Relaxed point defects in CN (Pbca)

Each is one defect in a periodic cell, named by the atoms that it adds and removes. Nearby atoms may have rearranged, and its site needn't be the most stable one. Unless it was free, the lattice is the bulk crystal's, which may come from another functional.

Se in place of one N atom (C32N31Se, charge +1), relaxed in r2SCAN+rVV10:
64
Lattice="-6.0392 6.9764 6.0656 -6.0392 6.9764 -6.0656 -6.0392 -6.9764 6.0656" pbc="T T T"
N -7.513 4.37 -3.665
N -7.517 7.821 -3.631
C -8.477 7.272 -3.276
N -7.569 6.22 -0.586
N -7.408 2.82 -0.466
C -8.305 3.497 -0.167
C -6.611 6.751 -0.203
C -11.734 0.123 0.114
C -5.475 0.308 0.145
C -3.595 3.783 0.203
C -9.434 4.174 0.205
C -11.498 7.405 0.178
C -9.564 10.83 0.166
N -4.424 0.726 0.409
Se -10.361 0.934 0.41
N -4.554 4.373 0.493
N -10.448 4.636 0.537
N -10.56 8.028 0.463
N -10.523 11.409 0.473
N -7.469 -2.638 2.502
N -13.604 7.901 2.471
N -7.485 0.832 2.631
N -7.539 4.382 2.615
N -7.57 7.843 2.6
N -13.663 4.458 2.688
C -14.563 7.305 2.744
C -12.692 3.839 2.838
C -12.607 10.77 2.754
C -6.543 -3.201 2.92
C -6.573 3.806 2.905
C -8.557 7.288 2.863
N -10.602 2.429 3.036
C -11.559 3.087 2.978
C -8.375 0.214 3.053
C -3.562 -0.372 3.195
C -5.436 3.121 3.238
C -9.703 6.616 3.193
C -11.497 10.089 3.175
C -5.451 -3.862 3.414
N -4.512 -0.946 3.537
C -9.484 -0.476 3.459
N -4.467 2.542 3.514
N -10.665 6.036 3.49
N -10.553 9.52 3.544
N -10.471 -1.027 3.732
N -4.534 -4.42 3.858
N -7.722 2.523 5.484
N -13.493 2.654 5.523
N -7.473 -0.979 5.643
N -7.809 5.89 5.554
N -7.533 -4.471 5.677
N -13.841 6.451 5.672
C -8.686 3.082 5.814
C -8.502 -3.886 5.938
C -6.551 -0.328 5.918
C -14.466 3.192 5.857
C -6.82 6.439 5.855
C -12.762 6.812 5.909
C -9.819 3.752 6.186
C -11.522 0.411 6.297
N -10.784 4.327 6.488
N -10.561 0.952 6.661
C -9.651 -0.354 9.177
N -10.609 -0.906 9.536

Se in place of one N atom (C32N31Se, charge -1, atomic moments summing to 1.1 μB), loosely relaxed in r2SCAN+rVV10:
64
Lattice="-6.0392 6.9764 6.0656 -6.0392 6.9764 -6.0656 -6.0392 -6.9764 6.0656" pbc="T T T"
N -7.566 4.405 -3.469
N -7.503 7.955 -3.498
C -6.598 3.833 -3.177
C -8.457 7.339 -3.249
N -7.545 2.703 -0.463
N -7.564 6.144 -0.475
C -8.535 3.248 -0.177
C -6.589 6.695 -0.17
C -11.768 0.069 0.004
C -5.451 0.359 0.21
C -3.606 3.841 0.193
C -9.677 3.915 0.166
C -11.515 7.345 0.216
C -9.606 10.714 0.199
Se -10.182 0.757 0.266
N -4.515 0.973 0.52
N -4.589 4.381 0.495
N -10.614 4.545 0.453
N -10.533 7.891 0.51
N -10.602 11.189 0.563
N -7.58 -2.633 2.545
N -7.615 4.31 2.533
N -13.59 4.436 2.539
N -7.496 0.825 2.614
N -7.47 7.819 2.631
N -13.624 7.895 2.688
C -6.603 -3.185 2.847
C -8.508 0.296 2.847
C -12.615 3.868 2.813
C -6.646 3.763 2.865
C -14.596 7.306 2.937
C -8.416 7.243 2.985
C -11.477 3.187 3.143
C -9.656 -0.354 3.208
C -3.543 -0.337 3.151
C -5.506 3.112 3.247
C -11.507 10.126 3.242
C -9.575 6.595 3.314
N -10.512 2.597 3.409
N -4.505 -0.91 3.461
N -10.599 6.082 3.513
N -10.548 9.547 3.547
N -10.596 -0.923 3.595
N -4.536 2.556 3.562
N -7.49 -4.25 5.55
N -13.5 2.626 5.525
N -7.941 6.003 5.521
N -7.6 -0.841 5.635
N -7.519 2.622 5.609
N -13.533 6.012 5.594
C -6.877 6.492 5.784
C -8.486 -3.753 5.885
C -6.626 -0.282 5.933
C -14.484 3.144 5.858
C -8.448 3.263 5.888
C -12.585 6.608 5.906
C -11.485 0.383 6.244
C -9.596 3.918 6.241
N -10.515 0.949 6.541
N -10.608 4.393 6.559
C -9.693 -0.393 9.232
C -11.485 3.149 9.251
N -10.657 -1.032 9.36
N -10.49 2.617 9.53

Se in place of one N atom (C32N31Se, charge -3), loosely relaxed in r2SCAN+rVV10:
64
Lattice="-6.0392 6.9764 6.0656 -6.0392 6.9764 -6.0656 -6.0392 -6.9764 6.0656" pbc="T T T"
N -7.447 7.892 -3.426
N -7.592 4.371 -3.251
C -8.423 7.295 -3.212
C -6.609 3.796 -3.011
C -5.455 3.131 -2.719
N -7.607 2.571 -0.306
N -7.578 6.146 -0.305
C -8.64 3.098 -0.136
C -6.588 6.722 -0.096
Se -10.203 0.651 0.021
C -9.803 3.772 0.084
C -3.585 3.892 0.149
C -5.352 0.343 0.255
N -10.747 4.441 0.265
N -4.592 4.441 0.347
C -11.543 7.367 0.278
C -9.718 10.656 0.265
N -4.455 1.032 0.523
N -10.5 7.824 0.519
N -10.713 11.119 0.671
N -7.474 0.763 2.584
N -7.619 4.317 2.602
N -7.646 -2.71 2.678
C -8.543 0.308 2.719
N -13.644 4.412 2.668
C -12.632 3.86 2.835
N -7.387 7.811 2.781
C -6.642 -3.26 2.894
C -6.618 3.806 2.907
N -13.553 7.864 2.905
C -9.743 -0.269 3.016
C -11.461 3.198 3.046
C -8.331 7.211 3.117
C -14.573 7.312 3.054
C -3.535 -0.346 3.163
N -10.464 2.616 3.207
C -5.455 3.181 3.243
C -9.512 6.566 3.346
N -4.525 -0.887 3.445
N -10.728 -0.783 3.379
N -10.568 6.074 3.412
N -4.461 2.619 3.48
N -10.502 9.554 3.607
N -8.021 6.061 5.465
N -13.608 2.593 5.57
N -7.291 2.837 5.659
C -6.877 6.406 5.675
N -7.419 -4.232 5.752
N -7.718 -0.696 5.789
N -13.384 5.869 5.765
C -14.603 3.104 5.902
C -8.232 3.49 5.903
C -17.729 6.768 5.895
C -8.441 -3.714 5.965
C -6.708 -0.177 6.047
C -12.451 6.52 6.013
C -11.47 0.432 6.196
C -9.415 4.066 6.261
N -10.482 1.022 6.374
N -10.485 4.402 6.593
N -10.705 -0.959 9.128
C -9.71 -0.345 9.186
C -11.493 3.097 9.2
N -10.454 2.601 9.384

Se in place of one N atom (C32N31Se, charge -2, atomic moments summing to 0.6 μB), loosely relaxed in r2SCAN+rVV10:
64
Lattice="-6.0392 6.9764 6.0656 -6.0392 6.9764 -6.0656 -6.0392 -6.9764 6.0656" pbc="T T T"
N -7.441 7.904 -3.421
N -7.608 4.356 -3.289
C -8.417 7.303 -3.223
C -6.622 3.789 -3.045
N -7.515 2.671 -0.301
N -7.558 6.114 -0.331
C -8.533 3.207 -0.107
C -6.559 6.677 -0.131
Se -10.179 0.691 0.084
C -9.699 3.871 0.134
C -5.406 0.366 0.215
C -3.57 3.871 0.155
C -9.617 10.659 0.226
N -10.661 4.499 0.332
C -11.548 7.333 0.27
N -4.586 4.402 0.357
N -4.483 1.021 0.481
N -10.53 7.824 0.539
N -10.625 11.122 0.573
N -7.472 0.8 2.638
N -7.631 4.315 2.613
N -7.655 -2.658 2.68
N -13.621 4.414 2.666
N -7.427 7.812 2.748
C -8.519 0.313 2.798
C -12.616 3.856 2.848
C -6.648 -3.197 2.905
C -6.627 3.794 2.883
N -13.576 7.855 2.853
C -14.594 7.305 2.994
C -9.704 -0.303 3.08
C -3.529 -0.342 3.138
C -11.447 3.199 3.088
C -8.381 7.224 3.06
C -5.462 3.163 3.203
N -10.447 2.634 3.277
C -9.549 6.575 3.344
C -11.508 10.101 3.316
N -4.521 -0.882 3.42
N -10.685 -0.849 3.392
N -4.474 2.609 3.474
N -10.586 6.072 3.491
N -10.517 9.542 3.559
N -13.498 2.578 5.583
N -7.397 -4.221 5.726
N -7.695 -0.755 5.729
N -7.418 2.718 5.683
N -13.447 5.907 5.726
N -8.02 6.088 5.689
C -6.897 6.499 5.826
C -14.49 3.094 5.904
C -8.382 3.32 5.935
C -8.423 -3.72 5.957
C -6.691 -0.241 6.008
C -12.519 6.564 5.97
C -17.773 6.963 5.965
C -11.437 0.38 6.159
N -10.451 0.972 6.338
C -9.57 3.914 6.254
N -10.621 4.318 6.542
N -10.72 -0.969 9.084
C -9.73 -0.356 9.132
C -11.499 3.16 9.212
N -10.468 2.651 9.39

Se in place of one N atom (C64N63Se, atomic moments summing to 0.6 μB), relaxed in r2SCAN+rVV10:
128
Lattice="12.0784 -6.9764 0 12.0784 6.9764 0 0 -6.9764 12.1313" pbc="T T T"
C 0.252 0.123 0.009
C 14.629 -2.951 0.132
C 8.453 -3.11 0.191
C 6.6 0.348 0.195
C 12.631 0.389 0.183
C 18.743 0.371 0.171
C 8.417 3.819 0.183
C 14.584 3.779 0.173
Se 13.788 -6.179 0.47
N 7.481 -2.551 0.498
N 19.514 -2.62 0.494
N 13.648 -2.426 0.465
N 7.576 0.894 0.507
N 13.597 0.947 0.503
N 19.72 0.913 0.486
N 13.6 4.301 0.505
N 4.531 -2.594 2.531
N 10.584 0.933 2.547
N 16.634 0.916 2.536
N 10.572 4.413 2.532
N 10.599 -6.03 2.572
N 16.584 -2.584 2.552
N 10.568 -2.515 2.56
N 4.583 0.835 2.681
C 5.495 -3.158 2.849
C 11.533 -3.1 2.834
C 15.67 0.348 2.848
C 11.528 3.835 2.846
C 9.646 -6.63 2.855
C 17.552 -3.145 2.863
C 9.621 0.362 2.856
C 3.641 0.249 3.031
C 12.668 -3.794 3.147
C 6.628 -3.827 3.22
C 18.688 -3.813 3.23
C 20.6 -0.352 3.201
C 8.493 -0.319 3.221
C 14.541 -0.33 3.216
C 12.65 3.147 3.219
C 14.606 -7.412 3.435
N 13.637 -4.398 3.365
N 7.595 -4.392 3.529
N 19.654 -4.38 3.537
N 7.532 -0.895 3.527
N 13.581 -0.906 3.525
N 19.64 -0.928 3.51
N 13.603 2.566 3.54
N 13.656 -7.983 3.785
N 4.536 -4.39 5.549
N 10.653 -4.371 5.543
N 10.546 -7.867 5.58
N 16.609 -4.406 5.555
N 4.575 -0.946 5.644
N 10.549 -0.884 5.559
N 16.608 -0.908 5.564
N 10.608 2.601 5.565
C 11.507 -7.301 5.903
C 3.575 -3.827 5.877
C 9.683 -3.817 5.863
C 15.646 -3.835 5.865
C 21.724 -3.809 5.884
C 5.531 -0.356 5.938
C 11.509 -0.313 5.876
C 17.57 -0.334 5.873
C 6.62 -6.631 6.241
C 8.548 -3.152 6.234
C 14.513 -3.161 6.229
C 12.64 0.361 6.246
C 12.637 -6.627 6.278
C 18.729 -6.627 6.279
C 2.448 -3.158 6.269
C 20.594 -3.137 6.257
N 7.579 -2.595 6.549
N 13.546 -2.595 6.535
N 13.568 -9.568 6.598
N 7.582 -6.058 6.551
N 13.6 -6.058 6.588
N 19.684 -6.033 6.569
N 19.63 -2.569 6.572
N 13.604 0.928 6.556
N 10.556 -9.571 8.6
N 4.535 -6.064 8.587
N 10.578 -6.076 8.585
N 16.627 -6.046 8.588
N 4.53 -2.563 8.562
N 10.53 -2.614 8.582
N 16.608 -2.579 8.586
N 10.575 0.886 8.613
C 11.517 -10.139 8.92
C 3.57 -6.652 8.858
C 9.616 -6.641 8.906
C 15.667 -6.621 8.899
C 11.494 -3.173 8.909
C 5.496 -3.134 8.858
C 17.573 -3.147 8.895
C 9.612 0.314 8.924
C 6.625 -3.816 9.22
C 14.523 -0.381 9.18
C 12.659 -10.794 9.29
C 8.484 -7.31 9.283
C 14.54 -7.302 9.268
C 20.544 -7.327 9.262
C 12.628 -3.836 9.29
C 18.705 -3.819 9.266
N 19.553 -7.876 9.523
N 7.581 -4.397 9.532
N 13.569 -0.985 9.454
N 13.639 -11.335 9.6
N 7.519 -7.872 9.601
N 13.578 -7.874 9.58
N 13.597 -4.397 9.601
N 19.668 -4.385 9.581
N 10.184 -1.024 11.541
N 10.543 -7.838 11.624
N 16.612 -7.779 11.614
N 10.516 -4.397 11.637
N 16.716 -4.36 11.601
N 4.645 -4.214 11.618
N 10.577 -11.285 11.654
N 4.437 -7.765 11.673
C 11.199 -0.491 11.84
C 15.767 -10.592 11.898
C 11.502 -7.262 11.939
C 17.59 -7.239 11.931
C 9.558 -3.816 11.946
C 15.738 -3.82 11.92
C 9.597 -10.741 11.96
C 5.437 -7.252 11.969

Se in place of one N atom (C32N31Se, charge +1), relaxed in HSE06:
64
Lattice="-6.0392 6.9764 6.0656 -6.0392 6.9764 -6.0656 -6.0392 -6.9764 6.0656" pbc="T T T"
N -7.509 4.369 -3.664
N -7.523 7.822 -3.627
C -8.476 7.275 -3.277
N -7.568 6.215 -0.581
N -7.406 2.819 -0.465
C -8.298 3.492 -0.172
C -6.615 6.744 -0.203
C -11.729 0.125 0.102
C -5.472 0.311 0.147
C -3.596 3.787 0.203
C -9.432 4.172 0.199
C -11.499 7.408 0.181
C -9.568 10.832 0.168
N -4.43 0.732 0.41
Se -10.359 0.912 0.391
N -4.548 4.372 0.491
N -10.439 4.632 0.528
N -10.566 8.029 0.46
N -10.521 11.409 0.472
N -7.47 -2.64 2.507
N -13.607 7.902 2.477
N -7.483 0.828 2.635
N -7.534 4.377 2.616
N -7.576 7.848 2.597
N -13.657 4.462 2.697
C -14.56 7.31 2.748
C -12.693 3.846 2.848
C -12.61 10.771 2.751
C -6.547 -3.199 2.915
C -6.574 3.804 2.903
C -8.556 7.295 2.856
N -10.607 2.43 3.034
C -11.557 3.085 2.977
C -8.368 0.216 3.054
C -3.566 -0.372 3.194
C -5.432 3.117 3.237
C -9.706 6.617 3.186
C -11.495 10.089 3.175
C -5.456 -3.866 3.419
N -4.511 -0.944 3.53
C -9.482 -0.479 3.46
N -4.47 2.542 3.511
N -10.661 6.04 3.48
N -10.557 9.523 3.539
N -10.464 -1.025 3.727
N -4.545 -4.422 3.859
N -7.723 2.521 5.492
N -13.499 2.653 5.53
N -7.807 5.894 5.558
N -7.534 -4.466 5.678
N -7.47 -0.979 5.65
N -13.84 6.458 5.679
C -8.682 3.076 5.817
C -8.497 -3.885 5.938
C -6.554 -0.332 5.921
C -14.466 3.189 5.86
C -6.828 6.441 5.856
C -12.768 6.818 5.913
C -9.82 3.75 6.187
C -11.523 0.409 6.3
N -10.777 4.324 6.485
N -10.569 0.947 6.66
C -9.653 -0.354 9.18
N -10.604 -0.902 9.536

Se in place of one N atom (C32N31Se, atomic moments summing to 0.6 μB), loosely relaxed in HSE06:
64
Lattice="-6.0392 6.9764 6.0656 -6.0392 6.9764 -6.0656 -6.0392 -6.9764 6.0656" pbc="T T T"
N -7.525 4.427 -3.581
N -7.562 7.948 -3.529
C -6.578 3.846 -3.27
C -8.502 7.342 -3.245
N -7.424 2.749 -0.5
N -7.575 6.172 -0.545
C -8.372 3.351 -0.232
C -6.619 6.713 -0.195
C -11.828 0.106 0.017
C -9.516 4.026 0.118
C -5.452 0.341 0.168
C -3.64 3.809 0.226
C -11.483 7.36 0.197
C -9.554 10.744 0.192
N -10.491 4.553 0.438
Se -10.378 0.766 0.489
N -4.462 0.855 0.463
N -4.611 4.347 0.541
N -10.519 7.935 0.459
N -10.534 11.246 0.536
N -7.55 -2.64 2.545
N -13.601 7.921 2.549
N -7.563 7.852 2.546
N -7.588 4.326 2.551
N -13.604 4.458 2.598
N -7.469 0.788 2.683
C -12.642 3.866 2.831
C -14.555 7.324 2.805
C -6.593 -3.195 2.871
C -6.627 3.779 2.882
C -8.52 7.29 2.86
C -8.406 0.215 3.039
C -11.501 3.153 3.103
C -3.583 -0.346 3.172
C -9.674 6.627 3.201
C -11.501 10.121 3.182
N -10.541 2.543 3.303
C -5.488 3.117 3.266
C -9.529 -0.46 3.45
N -4.53 -0.931 3.48
N -10.659 6.085 3.459
N -10.566 9.535 3.518
N -4.528 2.559 3.58
N -10.478 -1.019 3.797
N -13.458 2.647 5.507
N -7.926 5.935 5.477
N -7.535 -4.31 5.598
N -7.653 2.551 5.574
N -13.683 6.227 5.61
N -7.533 -0.916 5.695
C -6.919 6.466 5.776
C -8.52 -3.797 5.913
C -8.601 3.141 5.869
C -14.433 3.158 5.852
C -12.674 6.712 5.89
C -6.58 -0.321 5.955
C -9.746 3.816 6.215
C -11.523 0.392 6.276
N -10.723 4.356 6.504
N -10.568 0.944 6.612
C -9.642 -0.376 9.177
C -11.486 3.127 9.314
N -10.587 -0.982 9.441
N -10.514 2.591 9.626

Se in place of one N atom (C32N31Se, charge -1, atomic moments summing to 1.1 μB), loosely relaxed in HSE06:
64
Lattice="-6.0392 6.9764 6.0656 -6.0392 6.9764 -6.0656 -6.0392 -6.9764 6.0656" pbc="T T T"
N -7.562 4.404 -3.462
N -7.511 7.959 -3.487
C -6.601 3.835 -3.175
C -8.458 7.345 -3.245
N -7.54 2.71 -0.458
N -7.562 6.145 -0.469
C -8.526 3.245 -0.179
C -6.593 6.694 -0.171
C -11.776 0.077 0.012
C -5.444 0.363 0.207
C -3.611 3.844 0.192
C -9.672 3.921 0.161
C -11.513 7.348 0.217
C -9.606 10.709 0.203
Se -10.206 0.736 0.279
N -10.601 4.547 0.444
N -4.519 0.979 0.517
N -4.588 4.379 0.491
N -10.536 7.888 0.508
N -10.596 11.179 0.565
N -7.578 -2.631 2.548
N -7.612 4.308 2.534
N -13.583 4.43 2.542
N -7.5 0.82 2.618
N -7.478 7.823 2.626
N -13.628 7.892 2.697
C -6.607 -3.179 2.844
C -8.505 0.295 2.845
C -12.615 3.865 2.817
C -6.649 3.766 2.864
C -14.593 7.307 2.94
C -8.416 7.251 2.978
C -9.659 -0.357 3.206
C -3.548 -0.337 3.153
C -5.505 3.111 3.248
C -11.472 3.183 3.152
C -11.505 10.123 3.242
C -9.58 6.598 3.309
N -10.514 2.601 3.422
N -4.504 -0.906 3.459
N -10.596 6.087 3.505
N -10.553 9.546 3.544
N -10.59 -0.923 3.593
N -4.542 2.559 3.561
N -7.495 -4.241 5.547
N -13.503 2.622 5.527
N -7.938 6.007 5.527
N -7.598 -0.835 5.64
N -7.524 2.621 5.617
N -13.511 6 5.587
C -6.878 6.497 5.788
C -8.484 -3.75 5.88
C -6.629 -0.282 5.934
C -14.48 3.138 5.858
C -8.449 3.254 5.892
C -12.576 6.601 5.899
C -11.484 0.384 6.243
C -9.601 3.915 6.244
N -10.52 0.947 6.534
N -10.607 4.385 6.557
C -9.695 -0.398 9.23
C -11.483 3.153 9.244
N -10.651 -1.035 9.349
N -10.492 2.625 9.513

Se in place of one N atom (C32N31Se, charge -3), loosely relaxed in HSE06:
64
Lattice="-6.0392 6.9764 6.0656 -6.0392 6.9764 -6.0656 -6.0392 -6.9764 6.0656" pbc="T T T"
N -7.449 7.892 -3.422
N -7.589 4.371 -3.241
C -8.418 7.298 -3.215
C -6.613 3.799 -3.008
C -5.454 3.128 -2.72
N -7.606 2.572 -0.299
N -7.573 6.147 -0.307
C -8.637 3.083 -0.13
C -6.591 6.72 -0.102
Se -10.201 0.637 0.023
C -9.805 3.762 0.089
C -3.588 3.891 0.145
C -5.356 0.356 0.25
N -10.735 4.438 0.269
N -4.589 4.436 0.336
C -11.542 7.362 0.273
C -9.711 10.654 0.267
N -4.467 1.043 0.519
N -10.509 7.818 0.514
N -10.703 11.101 0.671
N -7.481 0.767 2.59
N -7.612 4.319 2.604
N -7.643 -2.704 2.691
C -8.544 0.315 2.71
N -13.637 4.409 2.678
C -12.632 3.861 2.847
N -7.394 7.808 2.798
C -6.646 -3.251 2.898
C -6.617 3.814 2.907
N -13.561 7.862 2.905
C -9.749 -0.268 3.002
C -11.457 3.195 3.064
C -8.326 7.209 3.14
C -14.575 7.316 3.059
C -3.535 -0.346 3.159
N -10.468 2.621 3.232
C -5.449 3.185 3.243
N -4.519 -0.882 3.441
N -10.722 -0.785 3.367
N -10.56 6.071 3.438
C -9.51 6.558 3.374
N -4.464 2.625 3.478
N -10.509 9.553 3.597
N -8.033 6.05 5.461
N -13.6 2.595 5.577
N -7.304 2.842 5.655
C -6.888 6.404 5.665
N -7.421 -4.226 5.751
N -7.713 -0.701 5.781
N -13.366 5.861 5.755
C -14.587 3.106 5.904
C -8.234 3.496 5.894
C -17.743 6.758 5.887
C -8.437 -3.714 5.963
C -6.712 -0.186 6.04
C -12.448 6.518 6.002
C -11.468 0.435 6.186
C -9.421 4.083 6.248
N -10.487 1.021 6.359
N -10.485 4.41 6.576
N -10.701 -0.958 9.13
C -9.716 -0.344 9.2
C -11.489 3.103 9.193
N -10.457 2.61 9.366
